Relaxed structures: amorphous In75Al17W8 oxide

A learned potential made each cell by melting and quenching, and DFT then relaxed it at 0 K.

A cell of the glass, with its volume free (Al6In28O60W3), relaxed in r2SCAN+rVV10:
97
Lattice="10.7401 0 0 0 10.7401 0 0 0 10.7401" pbc="T T T"
O 5.995 1.414 0.067
O 8.077 3.849 0.22
O 5.322 4.134 0.204
O 10.179 6.302 0.338
W 6.782 8.045 0.308
O 3.635 10.373 0.44
In 9.706 2.432 0.453
O 1.425 9.039 0.745
In 4.067 5.591 0.91
W 1.76 0.16 1.123
O 2.637 1.901 1.09
O 4.825 7.599 1.195
O 6.764 9.716 1.294
In 6.615 2.918 1.504
In 8.539 5.498 1.525
In 8.727 10.454 1.516
O 0.124 0.835 1.688
O 2.196 4.938 1.719
In 0.141 7.702 1.721
In 5.092 0.146 1.801
O 10.305 3.688 2.009
O 7.21 7.161 2.042
O 8.257 1.658 2.156
In 1.527 3.032 2.52
O 5.121 2.049 2.699
O 9.549 9.039 2.7
O 2.316 10.473 2.848
O 7.473 4.259 3.017
O 4.782 5.371 2.981
O 9.868 6.13 3.085
In 5.551 7.662 3.302
O 1.289 7.342 3.409
O 5.25 9.715 3.507
In 9.159 2.903 3.669
In 2.821 5.754 3.857
Al 6.159 4.9 4.031
O 2.917 3.226 4.101
O 0.423 2.309 4.293
Al 4.515 2.482 4.316
In 1.942 9.086 4.424
O 3.785 7.49 4.521
Al 9.351 9.258 4.459
O 1.138 4.942 4.797
W 10.466 6.347 4.819
O 6.506 6.413 4.796
O 0.118 10.022 4.934
O 5.568 3.69 5.139
O 9.098 7.631 5.096
Al 5.083 10.181 5.177
O 8.149 10.223 5.229
O 5.083 1.174 5.341
Al 1.487 3.269 5.444
O 8.44 2.318 5.484
O 9.49 5.157 5.736
O 3.409 9.814 5.707
O 0.825 7.437 5.867
In 10.091 0.97 6.001
O 5.967 8.956 6.144
In 6.59 2.274 6.533
In 7.483 6.745 6.556
O 2.746 3.035 6.66
In 4.483 7.539 6.653
O 0.232 2.882 6.783
O 2.993 6.068 6.766
Al 7.569 9.828 6.887
O 0.996 0.432 7.407
O 6.417 0.361 7.55
In 3.96 4.453 7.56
O 5.653 5.989 7.596
In 2.956 10.494 7.552
O 8.954 0.147 7.664
O 8.103 8.318 7.713
In 9.709 4.08 7.807
In 1.572 7.144 7.85
O 8.339 5.603 8.14
O 3.202 8.537 8.221
O 7.984 2.894 8.274
O 5.444 3.198 8.267
In 1.608 2.314 8.422
O 0.286 5.672 8.514
O 3.43 1.243 8.729
O 0.25 8.383 8.874
In 10.46 10.325 8.94
In 7.386 1.068 9.196
In 6.788 4.578 9.208
In 9.336 7.175 9.163
O 2.803 3.893 9.426
O 0.087 3.273 9.671
O 5.655 8.572 9.758
O 1.186 0.516 10.076
In 4.23 2.429 10.139
O 2.759 6.54 10.217
O 9.039 0.6 10.367
In 1.184 5.052 10.377
O 7.184 6.348 10.401
In 3.499 8.475 10.369
O 8.531 8.605 10.627

A cell of the glass, with its volume free (Al7In29O63W3), relaxed in r2SCAN+rVV10:
102
Lattice="10.9791 0 0 0 10.9791 0 0 0 10.9791" pbc="T T T"
O 10.445 5.893 0.451
O 6.551 9.913 0.462
Al 2.382 2.817 0.74
In 8.824 9.807 0.833
O 2.999 9.853 0.838
In 5.514 3.356 0.887
W 6.615 7.644 0.892
O 8.518 0.856 0.989
In 10.329 1.952 1.002
O 2.527 4.518 1.048
O 10.66 8.66 1.088
O 6.894 5.933 1.228
O 2.315 7.117 1.252
O 6.055 1.289 1.365
O 0.47 0.284 1.513
In 8.847 4.809 1.517
In 0.972 5.514 1.95
O 7.455 3.335 2.17
O 10.614 3.732 2.163
O 7.908 8.427 2.196
O 5.419 8.25 2.309
Al 7.712 1.588 2.428
O 2.319 2.256 2.407
In 3.286 8.429 2.541
In 5.712 10.456 2.519
O 4.957 4.222 2.707
Al 0.014 8.528 2.793
In 2.143 0.27 2.867
O 0.007 6.832 3.274
O 9.322 1.655 3.416
O 3.902 10.293 3.443
O 8.426 5.586 3.457
O 1.443 9.283 3.458
O 7.096 0.443 3.651
In 3.343 3.589 3.761
O 1.436 4.476 3.93
In 6.688 4.486 3.869
In 0.044 2.781 4.007
In 8.465 7.529 4.028
O 9.842 9.133 4.009
O 3.117 6.976 4.221
O 1.182 1.02 4.761
O 3.767 1.925 4.93
O 5.949 6.206 4.92
In 1.085 6.271 4.957
In 8.311 1.22 5.262
O 7.002 2.996 5.251
In 0.288 9.772 5.418
O 3.901 4.707 5.506
W 4.336 6.727 5.572
O 7.498 8.442 5.649
O 9.986 2.818 5.839
O 4.764 8.432 5.916
Al 2.636 1.02 5.992
In 5.447 2.094 6.219
O 8.822 6.237 6.211
O 0.824 7.884 6.203
O 9.816 0.029 6.607
O 6.87 0.519 6.652
O 0.844 5.037 6.654
O 1.726 10.528 6.739
O 4.075 0.609 7.056
In 9.639 4.514 7.099
O 2.049 2.268 7.238
O 3.384 6.466 7.168
W 7.803 7.493 7.16
In 0.095 1.595 7.256
In 2.812 4.282 7.28
In 5.406 9.997 7.25
O 6.538 6.381 7.831
O 4.612 3.24 7.893
In 1.202 6.777 7.955
O 9.3 8.153 8.004
O 7.892 3.864 8.116
O 6.987 9.033 8.156
Al 2.207 9.739 8.261
In 8.659 10.32 8.285
O 3.84 9.155 8.475
O 10.174 2.876 8.568
In 6.078 4.484 8.796
O 10.349 5.899 8.758
In 3.666 1.528 9.01
O 2.088 5.23 9.229
O 1.212 8.5 9.164
O 2.023 0.144 9.355
O 8.124 0.958 9.394
Al 8.418 2.731 9.402
O 5.364 0.336 9.528
In 0.124 4.334 9.97
O 9.929 9.863 9.979
In 10.063 7.596 10.078
O 6.716 2.754 10.209
In 4.521 9.621 10.398
O 5.043 4.912 10.467
Al 6.709 0.909 10.62
O 0.953 2.588 10.75
O 8.018 7.831 10.67
O 9.231 3.478 10.828
In 3.386 6.017 10.81
O 5.096 7.602 10.767
O 3.806 2.329 10.895
In 1.039 10.028 10.903

A cell of the glass, with its volume free (Al6In28O60W3), relaxed in r2SCAN+rVV10:
97
Lattice="10.9146 0 0 0 10.9146 0 0 0 10.9146" pbc="T T T"
O 7.883 2.034 0.134
O 10.195 4.225 0.151
O 4.582 4.485 0.314
Al 0.886 3.254 0.419
O 7.447 4.577 0.832
O 1.578 4.884 0.79
O 6.232 6.945 0.752
O 8.916 7.002 0.922
O 2.443 2.429 1.15
O 10.392 9.992 1.242
In 10.847 6.073 1.292
O 5.469 2.328 1.506
In 1.135 0.508 1.599
O 10.822 2.198 1.552
In 8.955 3.069 1.615
In 8.659 9.084 1.743
In 5.634 0.256 1.77
W 7.452 6.16 1.755
In 3.227 4.383 1.889
In 3.336 8.385 1.882
O 7.683 10.813 2.365
O 3.697 6.445 2.508
O 9.267 5.093 2.592
O 1.89 9.649 2.589
O 4.844 9.519 2.76
O 0.616 7.105 3.079
O 7.79 7.686 3.085
O 6.581 5.356 3.348
In 5.842 3.055 3.385
O 1.955 1.155 3.593
O 7.949 2.81 3.566
O 1.559 4.697 3.733
O 4.022 3.897 3.811
O 5.631 1.037 3.964
Al 1.706 10.424 4.135
In 7.736 0.703 4.268
In 4.551 6.019 4.332
In 8.563 4.761 4.493
In 2.158 2.901 4.6
W 0.996 6.281 4.62
In 4.757 10.099 4.785
In 7.147 7.983 5.049
O 0.185 10.47 5.002
O 10.581 5.186 5.34
O 5.067 7.968 5.3
O 2.638 6.534 5.371
O 2.784 9.867 5.369
O 6.947 9.984 5.413
O 0.361 2.695 5.748
O 8.093 6.385 5.833
O 0.272 7.623 5.813
Al 10.703 1.003 5.92
O 8.951 1.105 5.866
O 5.182 5.481 6.221
O 3.26 2.494 6.349
O 8.605 3.971 6.43
O 5.188 0.211 6.678
O 6.013 2.703 6.727
Al 10.443 3.966 6.736
In 1.249 9.439 6.815
In 4.197 7.136 7.218
In 9.534 7.296 7.204
Al 6.663 10.044 7.29
O 0.635 0.513 7.396
W 4.517 1.789 7.375
In 7.975 2.186 7.414
In 6.827 5.154 7.397
O 7.903 8.691 7.431
O 10.787 5.338 7.937
O 2.701 8.469 8.009
O 10.004 2.752 8.152
O 7.287 0.46 8.311
O 0.009 8.468 8.335
O 5.511 9.072 8.32
O 3.397 0.61 8.405
O 3.046 5.821 8.558
O 8.38 6.333 8.721
O 5.695 6.424 8.748
Al 0.191 1.476 8.803
O 7.374 3.731 8.891
In 1.295 6.758 8.869
O 4.707 2.651 9.058
In 9.273 4.557 9.336
In 7.068 7.912 9.33
In 3.815 9.689 9.465
O 10.164 0.287 9.664
O 1.266 2.456 9.764
In 8.195 0.259 10.171
In 4.248 6.173 10.247
In 3.222 1.594 10.33
In 0.224 9.406 10.289
In 6.142 3.2 10.605
O 0.657 7.392 10.741
O 7.726 9.278 10.739
O 1.962 10.591 10.66
O 4.772 0.16 10.802
O 3.671 8.061 10.799

A cell of the glass, with its volume free (Al6In28O60W3), relaxed in r2SCAN+rVV10:
97
Lattice="10.8657 0 0 0 10.8657 0 0 0 10.8657" pbc="T T T"
In 3.193 5.604 0.005
O 2.122 7.372 0.006
O 7.449 7.731 0.014
Al 10.465 10.221 0.048
O 6.643 1.592 0.051
O 5.212 6.273 0.383
O 10.341 8.551 0.507
W 5.822 7.872 0.752
In 2.118 1.146 0.873
O 9.423 5.941 0.888
Al 7.632 0.404 0.95
O 6.302 10.048 1.021
In 5.482 3.062 1.213
O 7.151 4.323 1.184
O 0.157 0.21 1.521
O 2.507 9.943 1.493
O 4.112 1.316 1.587
O 10.267 3.243 1.728
In 8.874 7.792 1.688
In 1.279 4.163 1.985
O 3.01 5.311 2.205
O 4.503 8.091 2.208
In 4.466 10.168 2.253
In 8.797 4.496 2.445
O 8.251 0.75 2.513
O 6.968 7.834 2.518
O 1.747 2.233 2.695
In 10.184 1.695 3.041
In 1.026 9.798 3.093
O 0.167 5.503 3.158
O 5.4 2.827 3.335
O 10.052 8.527 3.332
O 8.704 6.213 3.736
In 3.599 6.763 3.656
In 3.514 1.638 3.759
O 5.575 5.778 3.85
O 5.28 0.075 3.93
Al 7.006 6.762 3.946
In 6.934 1.41 4.047
O 8.386 3.019 3.95
O 1.466 7.729 3.959
W 10.725 6.881 4.268
O 2.585 10.602 4.314
O 10.62 0.203 4.438
In 5.065 4.116 5.022
O 10.844 2.997 5.095
O 3.343 2.946 5.327
O 3.935 8.416 5.28
O 3.083 5.671 5.449
In 5.782 9.407 5.436
In 9.288 9.734 5.39
O 7.488 10.59 5.356
O 6.883 7.553 5.523
O 9.813 7.8 5.706
In 1.66 4.117 5.808
O 0.3 5.815 5.768
O 6.43 2.418 5.938
In 8.693 3.467 5.934
Al 3.007 10.098 6.036
In 0.196 1.297 6.357
O 8.249 5.367 6.554
O 4.614 10.794 6.555
O 5.555 5.162 6.738
O 2.026 0.536 6.889
In 3.388 7.082 7.02
Al 5.583 1.324 7.066
O 10.372 10.232 7.112
O 9.264 1.996 7.247
W 6.768 6.603 7.331
O 2.314 8.916 7.282
In 9.892 6.535 7.39
O 1.23 3.186 7.662
O 5.379 7.705 7.666
O 4.545 2.374 8.039
Al 0.708 9.332 8.013
O 8.087 7.552 8.06
O 6.609 0.524 8.3
In 2.619 1.707 8.484
O 0.285 7.709 8.501
In 4.865 4.336 8.63
O 3.32 5.737 8.636
O 6.69 5.424 8.921
In 8.331 1.406 9.015
O 9.94 5.398 9.11
In 0.138 3.585 9.475
O 0.829 10.118 9.626
O 3.433 0.247 9.844
O 9.027 3.065 9.925
In 5.455 0.062 9.981
O 1.33 2.022 10.104
In 8.159 4.963 10.31
O 4.818 8.802 10.316
In 2.671 9.2 10.331
In 0.169 6.766 10.418
O 8.861 0.025 10.564
O 4.229 3.756 10.574
O 1.184 4.837 10.847
